Relaxed crystal structures

BaSrHf2O6 (Pmc21), relaxed in r2SCAN:
{"group": "Pmc2_1", "cell": {"a": 8.248, "b": 5.866, "c": 5.851}, "sites": [["Sr", "2a", 0, 0.75, 0.518], ["Ba", "2b", 0.5, 0.7457, 0.5115], ["Hf", "4c", 0.2456, 0.7495, 0.0135], ["O", "2a", 0, 0.6896, 1.01], ["O", "2b", 0.5, 0.7905, 0.0134], ["O", "4c", 0.216, 0.9955, 0.2677], ["O", "4c", 0.2687, 0.5046, 0.7584]]}

RaSrHf2O6 (Pmma), relaxed in r2SCAN:
{"group": "Pmma", "cell": {"a": 5.888, "b": 8.312, "c": 5.896}, "sites": [["Ra", "2e", 0.25, 0, 0.2468], ["Sr", "2f", 0.25, 0.5, 0.2444], ["Hf", "4k", 0.25, 0.2564, 0.7502], ["O", "2e", 0.25, 0, 0.7278], ["O", "2f", 0.25, 0.5, 0.7963], ["O", "4g", 0, 0.2441, 0], ["O", "4h", 0, 0.2785, 0.5]]}

SrBeCm2O5 (I4/mcm), relaxed in r2SCAN:
{"group": "I4/mcm", "cell": {"a": 6.603, "c": 10.425}, "sites": [["Sr", "4a", 0, 0, 0.25], ["Cm", "8h", 0.1732, 0.6732, 0], ["Be", "4b", 0, 0.5, 0.25], ["O", "4c", 0, 0, 0], ["O", "16l", 0.1358, 0.6358, 0.646]]}

SrBeCm2O5 (C2), relaxed in r2SCAN:
{"group": "C2", "cell": {"a": 9.324, "b": 9.472, "c": 7.014, "beta": 132.53}, "sites": [["Cm", "2a", 0, 0.171, 0], ["Sr", "2a", 0, 0.8256, 0], ["Cm", "4c", 0.3473, -0.0038, 0.0416], ["Cm", "2b", 0, 0.2093, 0.5], ["Sr", "2b", 0, 0.7637, 0.5], ["Be", "4c", 0.2425, -0.0033, 0.4965], ["O", "4c", 0.2373, 0.2516, 0.9863], ["O", "4c", 0.3329, 0.1212, 0.7113], ["O", "4c", 0.3487, 0.8535, 0.6837], ["O", "4c", 0.2824, 1.0158, 0.3014], ["O", "4c", -0.0004, 0.0049, 0.2932]]}

SrCm2HfO6 (P21), relaxed in r2SCAN:
{"group": "P2_1", "cell": {"a": 5.787, "b": 6.019, "c": 8.43, "beta": 90}, "sites": [["Sr", "2a", 0.7537, 0.545, -0.0021], ["Cm", "2a", 0.7337, 0.4446, 0.503], ["Cm", "2a", 0.7527, -0.0014, 0.7525], ["Hf", "2a", 0.7612, 0.0032, 0.2554], ["O", "2a", 0.6615, 0.9584, 0.0216], ["O", "2a", 0.883, 0.0612, 0.4914], ["O", "2a", 0.9318, 0.34, 0.7799], ["O", "2a", 0.5314, 0.6916, 0.6742], ["O", "2a", 0.9139, 0.3082, 0.2048], ["O", "2a", 0.5725, 0.7191, 0.3283]]}

SrCm2HfO6 (P21/c), relaxed in r2SCAN:
{"group": "P2_1/n", "cell": {"a": 5.735, "b": 6.116, "c": 8.471, "beta": 90.87}, "sites": [["Cm", "4e", 0.0109, 0.5444, 0.2304], ["Sr", "2a", 0, 0, 0], ["Hf", "2d", 0, 0, 0.5], ["O", "4e", -0.1392, -0.0946, 0.2784], ["O", "4e", 0.1901, 0.3421, 0.0411], ["O", "4e", 0.1616, 0.2781, 0.3981]]}
